Relaxed structures from a DFT study of CH3C(CH)(CH3)NH2 adsorbed on Ir(111)

They can include metastable forms and reference structures, such as a clean host or a free molecule. Learned potentials proposed many of the starting structures, and made any amorphous part.

A slab (C4H9Ir96N), relaxed in rev-vdW-DF2 with the first 64 atoms held:
110
Lattice="10.9144 0 0 -5.4572 9.4522 0 0 0 30" pbc="T T F"
Ir 1.364 0.788 6
Ir 4.093 0.788 6
Ir 6.822 0.788 6
Ir 9.55 0.788 6
Ir 0 3.151 6
Ir 2.729 3.151 6
Ir 5.457 3.151 6
Ir 8.186 3.151 6
Ir -1.364 5.514 6
Ir 1.364 5.514 6
Ir 4.093 5.514 6
Ir 6.822 5.514 6
Ir -2.729 7.877 6
Ir 0 7.877 6
Ir 2.729 7.877 6
Ir 5.457 7.877 6
Ir 0 0 8.228
Ir 2.729 0 8.228
Ir 5.457 0 8.228
Ir 8.186 0 8.228
Ir -1.364 2.363 8.228
Ir 1.364 2.363 8.228
Ir 4.093 2.363 8.228
Ir 6.822 2.363 8.228
Ir -2.729 4.726 8.228
Ir 0 4.726 8.228
Ir 2.729 4.726 8.228
Ir 5.457 4.726 8.228
Ir -4.093 7.089 8.228
Ir -1.364 7.089 8.228
Ir 1.364 7.089 8.228
Ir 4.093 7.089 8.228
Ir 0 1.575 10.456
Ir 2.729 1.575 10.456
Ir 5.457 1.575 10.456
Ir 8.186 1.575 10.456
Ir -1.364 3.938 10.456
Ir 1.364 3.938 10.456
Ir 4.093 3.938 10.456
Ir 6.822 3.938 10.456
Ir -2.729 6.301 10.456
Ir 0 6.301 10.456
Ir 2.729 6.301 10.456
Ir 5.457 6.301 10.456
Ir -4.093 8.665 10.456
Ir -1.364 8.665 10.456
Ir 1.364 8.665 10.456
Ir 4.093 8.665 10.456
Ir 1.364 0.788 12.684
Ir 4.093 0.788 12.684
Ir 6.822 0.788 12.684
Ir 9.55 0.788 12.684
Ir 0 3.151 12.684
Ir 2.729 3.151 12.684
Ir 5.457 3.151 12.684
Ir 8.186 3.151 12.684
Ir -1.364 5.514 12.684
Ir 1.364 5.514 12.684
Ir 4.093 5.514 12.684
Ir 6.822 5.514 12.684
Ir -2.729 7.877 12.684
Ir 0 7.877 12.684
Ir 2.729 7.877 12.684
Ir 5.457 7.877 12.684
Ir -1.353 2.374 14.907
Ir 1.368 2.375 14.903
Ir 4.094 2.361 14.898
Ir 6.831 2.361 14.899
Ir -2.717 4.724 14.896
Ir 0.004 4.722 14.93
Ir 2.722 4.719 14.897
Ir 5.459 4.715 14.911
Ir -4.085 7.075 14.898
Ir -1.352 7.076 14.922
Ir 1.361 7.075 14.924
Ir 4.092 7.073 14.894
Ir -2.727 9.449 14.901
Ir 0.005 9.445 14.895
Ir 2.735 9.447 14.897
Ir -5.454 9.45 14.895
Ir 0.015 1.501 17.051
Ir 2.748 1.56 17.086
Ir 5.471 1.57 17.081
Ir 8.188 1.56 17.083
Ir 4.089 3.925 17.083
Ir 6.852 3.92 17.081
Ir -2.741 6.287 17.078
Ir 0.006 6.339 17.138
Ir 2.764 6.286 17.077
Ir 5.468 6.288 17.083
Ir -4.08 8.638 17.081
Ir 4.104 8.638 17.081
Ir -1.363 8.685 17.076
Ir 1.391 8.681 17.078
Ir -1.345 3.912 17.201
Ir 1.373 3.911 17.202
C 0.017 3.814 18.783
H 0.02 2.83 19.291
N 0.011 6.261 19.264
H -0.814 6.792 19.568
H 0.838 6.79 19.565
C 0.01 4.878 19.878
H -2.157 4.894 20.112
H 2.172 4.911 20.139
C -1.259 4.739 20.73
C 1.268 4.743 20.745
H -1.316 3.728 21.159
H 1.329 3.73 21.167
H -1.252 5.464 21.56
H 1.245 5.463 21.579

A slab (C4H9Ir96N), relaxed in rev-vdW-DF2 with the first 64 atoms held:
110
Lattice="10.9144 0 0 -5.4572 9.4522 0 0 0 30" pbc="T T F"
Ir 1.364 0.788 6
Ir 4.093 0.788 6
Ir 6.822 0.788 6
Ir 9.55 0.788 6
Ir 0 3.151 6
Ir 2.729 3.151 6
Ir 5.457 3.151 6
Ir 8.186 3.151 6
Ir -1.364 5.514 6
Ir 1.364 5.514 6
Ir 4.093 5.514 6
Ir 6.822 5.514 6
Ir -2.729 7.877 6
Ir 0 7.877 6
Ir 2.729 7.877 6
Ir 5.457 7.877 6
Ir 0 0 8.228
Ir 2.729 0 8.228
Ir 5.457 0 8.228
Ir 8.186 0 8.228
Ir -1.364 2.363 8.228
Ir 1.364 2.363 8.228
Ir 4.093 2.363 8.228
Ir 6.822 2.363 8.228
Ir -2.729 4.726 8.228
Ir 0 4.726 8.228
Ir 2.729 4.726 8.228
Ir 5.457 4.726 8.228
Ir -4.093 7.089 8.228
Ir -1.364 7.089 8.228
Ir 1.364 7.089 8.228
Ir 4.093 7.089 8.228
Ir 0 1.575 10.456
Ir 2.729 1.575 10.456
Ir 5.457 1.575 10.456
Ir 8.186 1.575 10.456
Ir -1.364 3.938 10.456
Ir 1.364 3.938 10.456
Ir 4.093 3.938 10.456
Ir 6.822 3.938 10.456
Ir -2.729 6.301 10.456
Ir 0 6.301 10.456
Ir 2.729 6.301 10.456
Ir 5.457 6.301 10.456
Ir -4.093 8.665 10.456
Ir -1.364 8.665 10.456
Ir 1.364 8.665 10.456
Ir 4.093 8.665 10.456
Ir 1.364 0.788 12.684
Ir 4.093 0.788 12.684
Ir 6.822 0.788 12.684
Ir 9.55 0.788 12.684
Ir 0 3.151 12.684
Ir 2.729 3.151 12.684
Ir 5.457 3.151 12.684
Ir 8.186 3.151 12.684
Ir -1.364 5.514 12.684
Ir 1.364 5.514 12.684
Ir 4.093 5.514 12.684
Ir 6.822 5.514 12.684
Ir -2.729 7.877 12.684
Ir 0 7.877 12.684
Ir 2.729 7.877 12.684
Ir 5.457 7.877 12.684
Ir 0.01 0.003 14.898
Ir 2.733 0.007 14.915
Ir 5.456 0.003 14.901
Ir 8.191 0 14.896
Ir -1.355 2.365 14.897
Ir 1.384 2.369 14.936
Ir 4.089 2.369 14.933
Ir 6.821 2.364 14.895
Ir 0.008 4.723 14.898
Ir 2.732 4.714 14.908
Ir 5.454 4.719 14.897
Ir 8.188 4.717 14.911
Ir -4.086 7.08 14.893
Ir -1.365 7.081 14.894
Ir 1.366 7.085 14.896
Ir 4.1 7.082 14.898
Ir 2.742 1.516 17.131
Ir -0.02 1.559 17.083
Ir 5.499 1.559 17.086
Ir 8.198 1.573 17.08
Ir -1.336 3.926 17.082
Ir 6.816 3.93 17.082
Ir -2.719 6.288 17.082
Ir 0.011 6.293 17.077
Ir 5.467 6.292 17.078
Ir 2.736 6.355 17.054
Ir -4.096 8.629 17.076
Ir -1.338 8.624 17.075
Ir 1.373 8.668 17.08
Ir 4.113 8.664 17.082
Ir 1.38 3.94 17.203
Ir 4.102 3.937 17.201
C 2.742 4.006 18.785
N 2.746 1.561 19.257
H 2.741 4.989 19.291
H 1.924 1.023 19.555
H 3.577 1.036 19.553
C 2.737 2.941 19.876
H 0.571 2.907 20.107
H 4.9 2.923 20.139
C 1.466 3.073 20.727
C 3.994 3.078 20.745
H 1.4 4.085 21.151
H 4.047 4.088 21.176
H 1.478 2.351 21.559
H 3.976 2.351 21.573
